Relaxed structures: GaAs0.1875Sb0.8125/In0.125Al0.875As on In0.375Al0.625As(001)

Each layer is strained to the substrate's lattice, and an alloy is one quasirandom cell.

Bulk In0.125Al0.875As, strained in its (001) plane (In0.125Al0.875As), relaxed in r2SCAN+rVV10:
{"group": "C2", "cell": {"a": 11.646, "b": 11.646, "c": 11.213, "beta": 90.0}, "sites": [["Al", "4c", 0.1232, 0.375, 0.8728], ["Al", "4c", 0.1233, 0.375, 0.3771], ["Al", "4c", 0.1248, 0.623, 0.6224], ["Al", "4c", 0.1249, 0.1269, 0.1273], ["Al", "4c", 0.125, 0.1268, 0.6232], ["Al", "4c", 0.1252, 0.623, 0.1271], ["Al", "4c", 0.1268, 0.8749, 0.3771], ["As", "2a", 0, 0.2501, 0], ["As", "2a", 0, 0.7381, 0], ["As", "2b", 0, 0.2514, 0.5], ["As", "2b", 0, 0.75, 0.5], ["As", "4c", 0.0008, 0.4992, 0.2523], ["As", "4c", 0.0059, 0.0059, 0.2576], ["As", "4c", 0.2436, 0.2445, 0.2598], ["As", "4c", 0.2441, 0.5061, 0.9924], ["As", "4c", 0.2495, 0.4993, 0.4978], ["As", "4c", 0.2499, 0.25, 0.7499], ["In", "4c", 0.127, 0.8754, 0.8729]]}

A superlattice of the two layers (20 Al, 29 As, 24 Ga, 4 In and 19 Sb atoms), relaxed in r2SCAN:
96
Lattice="8.235 0 0 0 8.235 0 0 0 35.4368" pbc="T T T"
Ga 0.012 4.137 0.754
Ga 4.105 4.11 0.844
Ga 0.101 8.217 0.815
Ga 4.012 0.004 0.869
As 2.033 0.007 2.342
Sb 6.198 0.016 2.321
Sb 2.026 4.122 2.376
Sb 6.208 4.086 2.381
Ga 2.05 6.285 3.805
Ga 1.974 1.966 3.863
Ga 6.18 6.2 3.891
Ga 6.287 2.015 3.985
As 0.049 2.005 5.421
Sb 4.092 2.019 5.416
Sb 0.028 6.205 5.425
Sb 4.086 6.219 5.422
Ga 0.022 4.012 6.853
Ga 4.109 4.116 6.941
Ga 0.08 0.079 6.969
Ga 4.019 0.006 7.058
As 2.029 0.017 8.483
Sb 6.19 0.021 8.496
Sb 2.042 4.105 8.49
Sb 6.202 4.106 8.494
Ga 2.051 1.96 9.975
Ga 2.039 6.28 9.959
Ga 6.18 2.046 10.093
Ga 6.194 6.201 10.076
Sb 0.036 2.023 11.621
Sb 4.078 2.01 11.598
Sb 0.039 6.229 11.628
Sb 4.08 6.235 11.612
Ga 0.022 4.123 13.136
Ga 4.093 4.102 13.108
Ga 0.085 0.014 13.279
Ga 4.03 0.031 13.291
Sb 2.068 4.103 14.712
Sb 6.166 4.096 14.687
Sb 6.187 0.029 14.786
As 2.045 0.05 14.762
Ga 2.082 6.271 16.147
Ga 2.004 2.006 16.292
Ga 6.14 6.15 16.274
Ga 6.259 2.093 16.377
Sb 0.04 6.098 17.723
As 0.034 2.145 17.783
Sb 4.064 6.195 17.831
Sb 4.107 2.045 17.875
Al 0.049 4.044 19.345
In 0.021 0.059 19.357
Al 4.071 4.134 19.451
Al 4.094 8.219 19.488
As 6.205 4.203 20.71
As 6.112 8.142 20.843
As 2.119 0.009 20.94
As 2.033 4.096 20.858
Al 6.189 6.144 22.241
Al 2.066 2.068 22.293
In 6.166 2.087 22.265
Al 2.048 6.157 22.263
As 4.122 6.156 23.631
As 0.089 2.058 23.742
As 8.231 6.168 23.655
As 4.024 2.065 23.753
Al 0.013 4.129 25.071
Al 4.105 4.136 25.056
Al 0.01 8.215 25.069
Al 4.106 8.206 25.055
As 2.074 4.128 26.436
As 6.162 4.116 26.415
As 6.172 8.23 26.436
As 2.062 8.22 26.458
Al 2.076 2.072 27.815
Al 6.159 2.07 27.81
Al 2.073 6.159 27.813
Al 6.158 6.16 27.806
As 0.005 6.076 29.123
As 4.12 2.059 29.23
As 8.233 2.154 29.151
As 4.107 6.172 29.204
Al 0.007 4.134 30.612
Al 4.112 4.131 30.607
In 0.023 8.217 30.613
Al 4.1 8.217 30.598
As 2.065 4.121 32.013
As 6.173 4.215 31.972
As 6.071 8.129 32.024
As 2.169 8.23 32.112
Al 2.08 2.081 33.429
Al 2.089 6.152 33.445
In 6.156 2.056 33.463
Al 6.149 6.173 33.472
As 0.017 6.191 34.799
As 0.114 2.046 34.881
As 4.002 2.063 34.932
As 4.102 6.166 34.89
